Relaxed structures: Fm-3m Pt(111) on R-3m PtCoO2(0001)

1 cell of Pt(111) on 1 of PtCoO2(0001), with [1-10] along [1-210]; the film is strained by +1.2% and +1.2% in the plane and −1.4% along its normal. The learned potential PET-MAD placed the film on the substrate, for up to three pairs of terminations. DFT then relaxed up to 6 Å on each side of the interface, with the rest of the substrate held and the rest of the film rigid, and the same atoms of each slab alone.

The interface (Co2O4Pt8), relaxed in r2SCAN+rVV10:
14
Lattice="2.8154 0 0 -1.4077 2.4382 0 0 0 38.4" pbc="T T F"
O 1.41 0.813 7.596
Co 0.002 1.625 8.466
O -1.406 2.436 9.463
Pt 1.407 2.437 11.433
O 2.812 0.002 13.437
Co 1.404 0.815 14.403
O -0.004 1.627 15.365
Pt -0.009 1.633 17.418
Pt 1.401 0.816 19.671
Pt 2.806 0.005 21.897
Pt 0.001 1.623 24.121
Pt 1.429 0.798 26.333
Pt -1.386 2.425 28.549
Pt 0.024 1.616 30.804

The strained slab of Fm-3m Pt(111) alone (Pt6), relaxed in r2SCAN+rVV10:
6
Lattice="2.8154 0 0 -1.4077 2.4382 0 0 0 25.6" pbc="T T F"
Pt 1.359 0.838 7.238
Pt 2.773 0.02 9.496
Pt -0.013 1.626 11.705
Pt 1.401 0.81 13.907
Pt 1.403 2.436 16.123
Pt -0.003 1.628 18.378
